Relaxed structures from a DFT study of an O vacancy near the interface of amorphous HfO2 on amorphous InGaZnO4

They can include metastable forms and reference structures, such as a clean host or a free molecule. Learned potentials proposed many of the starting structures, and made any amorphous part.

A reaction's end (Ga20H2Hf40In20O159Zn20), relaxed in HSE06:
261
Lattice="11 0 0 0 11 0 0 0 26.3517" pbc="T T T"
O 7.825 1.025 0.115
In 1.699 9.312 0.242
H 4.42 0.914 0.352
O 4.39 5.711 0.412
O 3.417 8.24 0.563
Ga 0.94 4.326 0.724
In 9.464 2.205 0.892
O 10.451 5.647 0.91
O 0.171 8.024 1.108
Zn 5.268 2.597 1.189
O 7.738 9.754 1.488
In 4.824 9.816 1.637
O 7.231 5.511 1.704
Zn 6.997 7.636 1.673
O 1.906 5.418 1.941
In 9.748 9.572 1.909
O 0.766 10.355 1.863
O 0.831 2.907 2.049
Zn 7.227 0.596 2.054
In 1.874 1.101 2.11
In 3.688 6.7 2.147
Ga 9.041 5.563 2.241
O 3.682 2.235 2.286
O 6.709 2.562 2.393
Ga 0.67 6.78 2.425
O 8.821 7.493 2.391
O 9.277 3.722 2.65
O 9.216 0.935 2.702
O 5.334 7.903 2.757
Zn 2.977 3.895 2.936
O 3.176 10.52 2.921
Zn 6.342 4.385 3.084
O 1.993 7.867 3.062
O 5.956 0.011 3.498
O 4.557 4.994 3.486
Ga 1.619 9.616 3.605
O 10.512 5.971 3.65
Zn 4.288 0.96 3.768
In 0.122 3.899 3.829
Zn 8.193 2.477 3.87
O 10.365 9.338 3.963
O 1.187 0.7 4.164
O 7.639 6.006 4.526
In 9.131 7.627 4.541
In 10.183 0.411 4.642
O 2.015 4.095 4.616
In 5.767 7.257 4.705
Ga 6.876 10.422 4.924
O 3.671 6.923 4.976
O 7.297 8.678 5.006
O 6.799 3.33 5.063
O 10.196 2.711 5.225
O 8.21 0.703 5.328
O 3.753 1.725 5.452
O 2.033 9.468 5.459
In 3.647 4.929 5.57
Ga 7.254 4.878 5.933
In 2.022 0.66 6.124
Zn 5.45 2.199 6.091
Ga 3.004 8.087 6.177
O 5.638 5.695 6.313
O 6.005 0.123 6.409
O 9.914 7.534 6.485
O 10.958 10.781 6.54
O 4.746 8.539 6.763
Zn 0.378 8.833 6.789
Ga 10.631 3.094 6.973
Ga 7.741 1.02 7.155
O 8.326 4.944 7.43
O 1.818 7.477 7.422
O 0.069 4.805 7.465
Ga 4.87 10.198 7.524
O 0.998 1.966 7.62
O 3.302 4.566 7.582
Ga 9.762 6.132 7.617
O 6.473 2.303 7.738
Zn 5.545 7.025 7.744
O 3.122 10.743 7.73
O 9.2 2.216 7.814
Zn 1.746 5.651 8.108
O 8.448 10.645 8.153
In 10.397 0.425 8.467
O 7.178 7.326 8.715
O 0.577 9.563 8.87
In 7.798 3.505 8.956
O 5.728 10.45 9.104
Zn 2.02 2.301 9.183
Ga 4.198 4.575 9.272
O 4.51 6.476 9.284
In 7.547 9.227 9.306
Ga 2.355 10.023 9.277
O 10.23 6.703 9.361
Zn 5.497 1.445 9.485
O 3.925 2.727 9.568
O 6.096 4.513 10.025
O 3.616 8.934 10.021
O 2.402 5.429 10.13
Ga 10.883 8.359 10.097
O 2.143 0.501 10.293
O 7.183 1.99 10.303
O 10.103 0.942 10.426
O 8.997 3.995 10.635
In 6.318 6.627 10.563
Ga 3.151 7.169 10.563
O 9.257 9.042 10.629
Ga 9.605 5.721 10.811
O 1.341 2.793 10.959
O 1.379 7.914 11.088
O 6.462 8.794 11.111
Ga 4.907 9.889 11.099
O 5.027 0.717 11.334
In 8.336 0.706 11.383
Zn 0.652 0.614 11.584
In 3.365 1.878 11.586
Ga 1.69 4.445 11.646
O 8.154 6.46 11.635
Zn 6.783 3.38 11.72
O 10.985 5.24 11.919
O 4.537 6.757 11.899
O 3.459 3.938 12.187
In 9.87 3.262 12.481
In 8.56 8.465 12.56
O 0.262 9.947 12.566
O 4.217 9.444 12.77
O 7.93 2.191 12.908
Ga 4.454 5.239 12.899
Ga 1.027 8.322 12.967
O 8.062 10.527 13.009
O 10.745 1.564 13.195
O 6.176 4.548 13.168
O 2.589 1.02 13.301
O 1.988 6.684 13.446
O 10.362 7.493 13.376
Zn 5.499 8.271 13.463
O 1.109 3.911 13.6
Zn 7.74 5.827 13.754
O 7.206 7.661 13.855
Zn 10.251 10.726 13.948
O 9.36 4.621 13.999
Hf 0.2 5.733 14.14
Zn 3.245 10.33 14.128
Hf 1.397 2.115 14.466
Hf 7.403 0.97 14.62
O 4.243 5.508 14.728
O 1.827 8.846 14.728
O 5.635 2.249 15.056
Hf 2.974 7.128 15.253
O 4.691 8.21 15.3
Hf 5.659 4.225 15.393
O 8.938 10.879 15.383
O 0.636 0.307 15.503
O 8.41 2.35 15.73
O 7.323 5.204 15.712
O 6.068 10.817 15.7
O 2.851 2.61 15.832
O 1.625 5.663 15.82
O 0.065 2.773 15.937
O 10.183 6.001 15.931
O 3.312 10.743 16.029
Hf 9.179 4.254 16.202
Hf 4.507 1.244 16.504
Hf 9.974 1.136 16.575
Hf 5.847 9.009 16.743
Hf 1.284 9.722 16.688
O 7.515 8.004 16.925
O 2.396 7.842 17.116
O 10.802 8.234 17.13
O 5.365 4.238 17.321
Hf 1.75 3.323 17.474
Hf 0.594 6.388 17.451
O 10.872 4.312 17.655
O 10.468 10.576 17.793
O 5.095 7.373 17.867
O 5.845 1.44 18.013
O 8.303 4.565 17.972
Hf 6.754 6.074 18.123
Hf 9.034 8.713 18.128
O 3.46 2.243 18.234
O 9.32 1.925 18.321
O 2.236 10.231 18.319
O 2.099 5.114 18.538
O 5.081 9.887 18.466
O 7.941 10.354 18.535
O 1.019 1.956 18.654
Hf 3.529 8.464 18.947
Hf 5.214 3.17 19.125
O 8.139 7.13 19.188
Hf 9.824 3.709 19.303
O 10.576 6.088 19.325
Hf 9.672 0.345 19.647
O 1.643 7.72 19.637
Hf 6.304 0.212 19.711
Hf 2.548 0.8 19.652
O 5.832 5.253 19.668
O 9.975 8.998 19.946
O 6.806 2.432 20.177
O 4.538 1.222 20.328
Hf 1.379 5.722 20.362
O 0.534 0.134 20.597
O 8.624 4.672 20.557
O 4.241 7.538 20.593
O 2.986 9.854 20.555
O 4.151 3.78 20.748
O 0.416 3.992 20.714
O 9.685 2.141 20.79
O 8.085 0.135 20.896
Hf 9.254 6.574 20.911
Hf 0.813 9.077 20.988
O 2.268 1.955 21.349
O 5.987 9.848 21.375
Hf 4.69 5.662 21.545
O 0.159 6.994 21.727
Hf 7.524 3.426 21.761
O 7.918 7.749 21.819
Hf 0.387 2.187 21.862
O 2.553 5.893 21.957
Hf 4.209 9.101 22.151
Hf 4.113 2.298 22.267
O 6.526 5.108 22.252
Hf 7.914 9.705 22.336
O 2.077 8.642 22.55
O 10.03 9.546 22.554
O 4.035 0.144 22.73
O 6.13 2.293 22.914
O 8.966 5.587 22.859
O 5.128 7.288 22.983
O 4.165 4.232 23.163
O 0.563 0.78 23.431
O 8.623 2.866 23.358
Hf 1.539 6.932 23.426
O 0.344 3.338 23.522
Hf 7.238 6.663 23.511
O 8.386 0.038 24.033
O 7.221 8.716 24.025
O 3.179 2.044 24.179
Hf 9.677 4.377 24.371
O 3.989 9.152 24.366
Hf 10.349 10.394 24.355
O 0.113 5.978 24.578
O 2.987 6.282 24.639
Hf 3.973 0.136 24.678
Hf 7.203 1.991 24.697
O 5.884 5.79 24.835
O 5.94 0.292 24.944
O 0.613 8.592 24.854
Hf 1.157 2.017 24.999
Hf 3.994 4.396 25.122
O 8.512 6.275 25.244
Hf 4.611 7.406 25.307
O 5.582 3.145 25.729
O 8.249 3.558 25.713
Hf 7.327 9.914 25.748
Hf 10.18 7.249 25.829
O 9.303 9.174 25.802
O 2.251 0.25 25.909
O 10.673 0.825 25.88
O 10.769 3.355 25.971
O 2.302 3.621 25.994
Zn 6.945 4.964 26.239
H 4.113 1.522 26.323
O 6.192 8.251 26.325

A reaction's end (Ga20H2Hf40In20O159Zn20), relaxed in HSE06:
261
Lattice="11 0 0 0 11 0 0 0 26.3517" pbc="T T T"
H 4.177 1.413 0.014
O 7.851 1.041 0.098
O 6.117 8.377 0.081
In 1.706 9.299 0.245
O 4.374 5.761 0.422
Ga 0.919 4.332 0.733
O 3.459 8.314 0.657
H 5.386 10.861 0.771
In 9.504 2.202 0.879
O 10.427 5.627 0.917
Zn 5.138 2.206 0.982
O 0.197 7.986 1.125
O 7.725 9.78 1.518
Zn 6.993 7.517 1.615
O 7.197 5.456 1.696
In 4.848 9.586 1.838
In 1.883 1.065 1.938
In 9.732 9.528 1.896
O 0.742 10.321 1.861
O 0.751 2.861 2.008
O 1.873 5.382 1.991
Zn 7.245 0.603 2.062
Ga 9.012 5.533 2.241
In 3.651 6.63 2.184
O 3.598 2.189 2.341
O 6.534 2.45 2.299
O 8.797 7.459 2.355
Ga 0.656 6.766 2.467
O 9.198 0.966 2.712
O 9.223 3.703 2.652
O 5.356 7.782 2.787
O 3.209 10.463 2.828
Zn 6.197 4.245 2.913
Zn 2.941 3.832 2.978
O 1.99 7.847 3.096
O 4.517 4.95 3.487
O 5.885 10.881 3.451
Ga 1.638 9.632 3.584
Zn 4.25 0.945 3.746
O 10.481 5.943 3.656
Zn 8.151 2.453 3.823
In 0.094 3.861 3.808
O 10.303 9.312 3.951
O 1.216 0.61 4.115
In 9.112 7.607 4.543
In 10.189 0.392 4.615
O 1.969 4.074 4.643
O 7.655 5.993 4.55
In 5.787 7.18 4.748
Ga 6.853 10.38 4.896
O 6.786 3.267 5.017
O 3.684 6.875 4.979
O 7.275 8.642 5.005
O 10.22 2.651 5.216
O 8.19 0.653 5.294
O 3.743 1.695 5.447
O 2.068 9.445 5.437
In 3.624 4.883 5.585
Ga 7.255 4.806 5.896
In 2.017 0.618 6.108
Zn 5.443 2.154 6.082
Ga 3.008 8.051 6.166
O 5.636 5.61 6.322
O 5.983 0.087 6.375
O 9.909 7.507 6.484
O 10.963 10.747 6.517
O 4.752 8.485 6.766
Zn 0.377 8.8 6.782
Ga 10.642 3.058 6.963
Ga 7.745 0.98 7.125
O 8.32 4.897 7.404
O 1.812 7.445 7.402
O 0.061 4.77 7.463
Ga 4.87 10.155 7.51
O 1.001 1.924 7.617
O 3.282 4.532 7.595
Ga 9.749 6.096 7.604
O 6.481 2.263 7.717
Zn 5.555 6.965 7.744
O 3.124 10.705 7.722
O 9.201 2.177 7.791
Zn 1.73 5.627 8.115
O 8.451 10.604 8.122
In 10.396 0.391 8.453
O 7.183 7.29 8.715
In 7.801 3.47 8.941
O 0.581 9.537 8.859
O 5.737 10.422 9.08
Zn 2.03 2.27 9.174
Ga 4.195 4.547 9.278
O 4.507 6.446 9.282
O 10.231 6.674 9.348
In 7.548 9.199 9.294
Ga 2.359 9.998 9.276
Zn 5.501 1.407 9.472
O 3.934 2.696 9.562
O 6.1 4.49 10.019
O 3.621 8.911 10.026
O 2.393 5.41 10.13
Ga 10.884 8.331 10.085
O 2.148 0.476 10.292
O 7.179 1.968 10.297
O 10.095 0.915 10.412
O 8.995 3.973 10.624
In 6.317 6.605 10.567
Ga 3.149 7.146 10.564
O 9.261 9.019 10.619
Ga 9.607 5.698 10.802
O 1.353 2.765 10.954
O 1.378 7.902 11.084
O 6.468 8.777 11.104
Ga 4.907 9.856 11.111
O 5.03 0.684 11.322
In 8.332 0.69 11.382
Zn 0.647 0.615 11.571
In 3.375 1.855 11.582
Ga 1.692 4.417 11.647
O 8.159 6.44 11.632
Zn 6.776 3.37 11.71
O 10.984 5.217 11.915
O 4.536 6.741 11.892
O 3.475 3.923 12.167
In 9.857 3.255 12.485
In 8.57 8.456 12.555
O 0.276 9.953 12.573
O 4.227 9.428 12.79
O 7.929 2.184 12.904
Ga 4.452 5.228 12.901
Ga 1.034 8.326 12.967
O 8.079 10.519 13.017
O 10.762 1.572 13.194
O 6.175 4.54 13.165
O 2.619 1.023 13.319
O 10.372 7.489 13.365
O 1.994 6.699 13.455
Zn 5.513 8.271 13.496
O 1.145 3.92 13.597
Zn 7.745 5.813 13.735
O 7.218 7.65 13.85
O 9.375 4.618 14.001
Zn 10.266 10.733 13.955
Hf 0.212 5.732 14.137
Zn 3.256 10.33 14.147
Hf 1.416 2.124 14.468
Hf 7.417 0.98 14.633
O 4.247 5.52 14.727
O 1.833 8.857 14.742
O 5.65 2.266 15.077
Hf 2.976 7.142 15.268
O 4.7 8.215 15.327
Hf 5.664 4.243 15.405
O 8.958 10.899 15.391
O 0.655 0.322 15.514
O 8.428 2.365 15.731
O 7.336 5.207 15.691
O 6.082 10.834 15.716
O 2.865 2.623 15.839
O 1.633 5.668 15.829
O 0.087 2.798 15.936
O 10.192 6.014 15.923
O 3.334 10.747 16.051
Hf 9.178 4.275 16.206
Hf 4.515 1.264 16.519
Hf 9.996 1.162 16.582
Hf 1.293 9.734 16.706
Hf 5.838 9.038 16.773
O 7.508 8.037 16.942
O 2.393 7.855 17.132
O 10.799 8.254 17.138
O 5.38 4.284 17.338
Hf 1.751 3.348 17.474
Hf 0.591 6.405 17.452
O 10.868 4.333 17.663
O 10.469 10.598 17.805
O 5.09 7.408 17.906
O 5.844 1.47 18.03
O 8.3 4.607 17.975
Hf 9.035 8.744 18.14
O 3.465 2.282 18.246
Hf 6.746 6.108 18.154
O 9.326 1.96 18.318
O 2.24 10.248 18.341
O 2.093 5.142 18.548
O 5.087 9.922 18.503
O 1.026 1.963 18.635
O 7.944 10.387 18.555
Hf 3.534 8.496 18.994
Hf 5.211 3.207 19.141
O 8.134 7.17 19.206
Hf 9.811 3.751 19.312
O 10.578 6.122 19.332
Hf 9.666 0.382 19.649
Hf 6.303 0.248 19.738
Hf 2.554 0.833 19.659
O 5.838 5.29 19.699
O 1.655 7.757 19.673
O 9.98 9.011 19.96
O 6.814 2.476 20.178
O 4.541 1.265 20.345
Hf 1.374 5.753 20.371
O 0.524 0.17 20.608
O 8.623 4.725 20.57
O 4.249 7.59 20.64
O 2.986 9.909 20.595
O 0.415 4.017 20.711
O 9.684 2.174 20.782
O 4.158 3.83 20.771
O 8.094 0.159 20.915
Hf 9.254 6.632 20.925
Hf 0.806 9.116 21.015
O 2.266 1.995 21.341
O 5.985 9.908 21.426
Hf 4.676 5.718 21.58
O 0.16 7.028 21.741
Hf 7.498 3.492 21.764
O 7.913 7.801 21.842
Hf 0.385 2.208 21.852
O 2.545 5.927 21.975
Hf 4.192 9.198 22.223
Hf 4.105 2.341 22.286
O 6.513 5.176 22.287
Hf 7.911 9.751 22.368
O 2.076 8.686 22.584
O 10.053 9.561 22.567
O 4.043 0.224 22.797
O 6.124 2.342 22.902
O 8.969 5.642 22.87
O 5.095 7.374 23.044
O 4.158 4.292 23.192
O 8.61 2.918 23.342
O 0.57 0.807 23.438
Hf 1.536 6.966 23.44
O 0.34 3.368 23.506
Hf 7.254 6.709 23.54
O 8.432 0.049 24.039
O 7.235 8.74 24.085
O 3.139 2.111 24.175
Hf 9.682 4.405 24.367
Hf 10.374 10.415 24.366
O 3.972 9.259 24.467
O 0.116 6.001 24.591
Hf 7.203 2.046 24.69
O 2.979 6.355 24.679
Hf 3.998 0.271 24.786
O 5.995 0.319 24.897
O 5.905 5.896 24.878
O 0.618 8.607 24.876
Hf 1.158 2.074 24.985
Hf 3.998 4.427 25.154
O 8.514 6.303 25.264
Hf 4.607 7.466 25.305
O 5.668 3.259 25.651
O 8.302 3.566 25.72
Hf 7.351 9.97 25.774
O 10.7 0.85 25.889
O 10.779 3.381 25.94
Hf 10.181 7.249 25.852
O 9.329 9.204 25.86
O 2.256 0.289 26.024
O 2.294 3.676 26.003
Zn 6.903 4.886 26.228

A reaction's end (Ga20Hf40In20O159Zn20), relaxed in HSE06:
259
Lattice="11 0 0 0 11 0 0 0 26.3517" pbc="T T T"
O 6.139 8.379 0.003
O 7.916 1.048 0.075
In 1.697 9.352 0.238
O 4.371 5.782 0.426
O 3.449 8.352 0.597
Ga 0.882 4.34 0.703
In 9.55 2.157 0.936
O 10.398 5.636 0.91
Zn 5.197 1.929 1.033
O 0.192 8.002 1.106
O 7.755 9.766 1.467
In 4.827 9.906 1.634
O 7.215 5.559 1.701
Zn 6.993 7.694 1.678
O 1.884 5.409 1.916
In 9.756 9.536 1.929
O 0.743 10.342 1.855
In 1.879 1.08 2.016
O 0.731 2.859 1.982
Zn 7.257 0.574 2.065
O 3.641 2.203 2.237
In 3.666 6.763 2.166
O 6.62 2.489 2.3
Ga 9.008 5.569 2.304
Ga 0.666 6.767 2.436
O 8.819 7.511 2.402
O 9.204 0.93 2.715
O 9.234 3.716 2.661
Zn 6.156 4.28 2.743
O 5.334 7.959 2.748
Zn 3.007 3.902 2.848
O 3.179 10.502 2.892
O 1.978 7.866 3.076
O 4.552 5.024 3.426
O 5.942 10.983 3.506
Ga 1.615 9.634 3.611
O 10.511 5.95 3.65
Zn 4.263 0.963 3.76
Zn 8.09 2.494 3.802
In 0.123 3.867 3.807
O 10.367 9.336 3.976
O 1.197 0.656 4.135
O 2.041 4.076 4.537
O 7.703 6.003 4.519
In 10.184 0.428 4.65
In 9.14 7.636 4.571
In 5.798 7.205 4.658
O 3.69 6.906 4.948
Ga 6.862 10.395 4.936
O 7.291 8.654 5.009
O 6.799 3.254 5.085
O 10.251 2.677 5.227
O 8.208 0.66 5.334
O 3.745 1.717 5.448
In 3.651 4.905 5.534
O 2.057 9.457 5.457
Ga 7.268 4.831 5.871
In 2.024 0.642 6.118
Zn 5.446 2.165 6.103
Ga 3.025 8.066 6.16
O 5.653 5.662 6.263
O 5.995 0.099 6.418
O 9.927 7.53 6.503
O 10.973 10.768 6.539
O 4.752 8.511 6.771
Zn 0.402 8.82 6.793
Ga 10.643 3.077 6.976
Ga 7.745 1.002 7.149
O 8.321 4.92 7.399
O 1.834 7.457 7.401
O 0.072 4.792 7.456
Ga 4.87 10.167 7.534
O 1.007 1.948 7.626
O 3.312 4.552 7.553
Ga 9.752 6.11 7.61
Zn 5.569 6.982 7.712
O 3.127 10.733 7.735
O 9.205 2.2 7.806
O 6.471 2.269 7.754
Zn 1.754 5.634 8.086
O 8.453 10.632 8.157
In 10.402 0.409 8.465
O 7.189 7.302 8.704
In 7.8 3.492 8.94
O 0.586 9.546 8.868
O 5.734 10.424 9.112
Zn 2.03 2.278 9.184
Ga 4.204 4.558 9.251
O 4.519 6.457 9.26
In 7.555 9.204 9.298
Ga 2.362 10.009 9.278
O 10.231 6.682 9.353
Zn 5.508 1.427 9.48
O 3.931 2.714 9.562
O 6.103 4.499 10.013
O 3.623 8.917 10.02
O 2.408 5.41 10.112
Ga 10.889 8.336 10.088
O 2.156 0.484 10.3
O 7.19 1.982 10.305
O 10.108 0.926 10.425
In 6.321 6.609 10.55
Ga 3.158 7.15 10.544
O 9.004 3.979 10.625
O 9.267 9.023 10.624
Ga 9.611 5.704 10.805
O 1.347 2.774 10.96
O 1.385 7.895 11.081
O 6.474 8.774 11.109
Ga 4.919 9.871 11.094
O 5.037 0.702 11.331
In 8.338 0.692 11.377
Zn 0.658 0.606 11.58
In 3.379 1.865 11.585
Ga 1.697 4.43 11.633
O 8.157 6.44 11.63
Zn 6.788 3.369 11.713
O 10.993 5.225 11.912
O 4.54 6.74 11.881
O 3.464 3.927 12.181
In 9.876 3.248 12.473
In 8.564 8.45 12.551
O 0.282 9.941 12.569
O 4.233 9.433 12.772
O 7.939 2.179 12.908
Ga 4.458 5.229 12.892
Ga 1.036 8.312 12.96
O 8.076 10.515 13.009
O 10.758 1.558 13.197
O 6.177 4.533 13.163
O 2.614 1.016 13.311
O 1.996 6.682 13.448
O 10.371 7.483 13.366
Zn 5.512 8.264 13.468
O 1.125 3.907 13.597
Zn 7.747 5.81 13.733
O 7.215 7.645 13.852
Zn 10.259 10.717 13.944
O 9.371 4.61 13.993
Hf 0.209 5.724 14.132
Zn 3.257 10.321 14.13
Hf 1.411 2.113 14.461
Hf 7.416 0.967 14.619
O 4.25 5.508 14.722
O 1.836 8.842 14.733
O 5.646 2.249 15.062
Hf 2.979 7.126 15.257
O 4.699 8.204 15.307
Hf 5.663 4.226 15.393
O 8.952 10.879 15.382
O 0.651 0.304 15.505
O 8.425 2.348 15.725
O 7.332 5.195 15.695
O 6.078 10.819 15.707
O 2.864 2.607 15.835
O 1.633 5.656 15.822
O 0.084 2.775 15.937
O 10.19 5.998 15.922
O 3.328 10.735 16.036
Hf 9.179 4.256 16.196
Hf 4.514 1.246 16.505
Hf 9.99 1.139 16.569
Hf 1.294 9.718 16.69
Hf 5.843 9.016 16.75
O 7.51 8.01 16.926
O 2.399 7.838 17.122
O 10.804 8.234 17.128
O 5.377 4.254 17.327
Hf 0.595 6.387 17.444
Hf 1.75 3.325 17.469
O 10.87 4.313 17.655
O 10.469 10.576 17.794
O 5.092 7.383 17.886
O 5.845 1.451 18.019
O 8.302 4.575 17.968
Hf 6.744 6.078 18.133
Hf 9.034 8.719 18.122
O 3.463 2.257 18.241
O 9.323 1.932 18.311
O 2.241 10.228 18.327
O 2.096 5.117 18.542
O 5.084 9.897 18.48
O 7.942 10.36 18.536
O 1.024 1.948 18.641
Hf 3.532 8.47 18.965
Hf 5.21 3.181 19.132
O 8.135 7.138 19.188
Hf 9.815 3.719 19.299
O 10.576 6.095 19.321
Hf 9.672 0.355 19.636
Hf 6.303 0.222 19.715
Hf 2.553 0.807 19.651
O 5.828 5.262 19.681
O 1.651 7.727 19.653
O 9.972 8.989 19.946
O 6.81 2.448 20.175
O 4.542 1.24 20.335
Hf 1.373 5.728 20.363
O 0.53 0.14 20.596
O 8.622 4.687 20.559
O 4.247 7.553 20.621
O 2.994 9.874 20.571
O 0.413 3.994 20.709
O 9.688 2.146 20.775
O 4.155 3.799 20.772
O 8.091 0.14 20.894
Hf 9.252 6.591 20.903
Hf 0.803 9.084 20.996
O 2.268 1.966 21.342
O 5.991 9.865 21.392
Hf 4.674 5.678 21.568
O 0.154 6.994 21.728
Hf 7.513 3.445 21.761
O 7.911 7.758 21.821
Hf 0.385 2.19 21.851
O 2.547 5.892 21.966
Hf 4.2 9.137 22.175
Hf 4.104 2.32 22.28
O 6.509 5.127 22.269
Hf 7.92 9.716 22.329
O 10.059 9.535 22.541
O 2.078 8.646 22.553
O 4.057 0.174 22.756
O 6.122 2.315 22.91
O 8.947 5.598 22.86
O 5.113 7.323 23.024
O 4.155 4.245 23.215
O 8.63 2.853 23.332
O 0.585 0.785 23.43
Hf 1.54 6.937 23.431
O 0.338 3.346 23.509
Hf 7.226 6.684 23.509
O 8.414 0.021 24.013
O 7.224 8.726 24.032
O 3.14 2.037 24.168
Hf 9.661 4.375 24.341
Hf 10.373 10.393 24.339
O 3.956 9.217 24.4
O 0.101 5.984 24.576
Hf 4.003 0.198 24.713
Hf 7.183 2.038 24.707
O 2.978 6.332 24.662
O 5.869 5.806 24.862
O 0.638 8.615 24.863
O 5.962 0.301 24.964
Hf 1.165 2.048 24.987
Hf 4.021 4.393 25.185
O 8.49 6.34 25.242
Hf 4.591 7.444 25.315
O 8.167 3.634 25.632
O 5.462 2.966 25.732
Hf 7.384 9.939 25.725
Hf 10.187 7.248 25.837
O 9.334 9.179 25.8
O 10.77 0.783 25.887
O 10.71 3.343 25.942
O 2.257 3.678 25.966
O 2.39 0.364 26.081
Zn 7.019 5.079 26.227
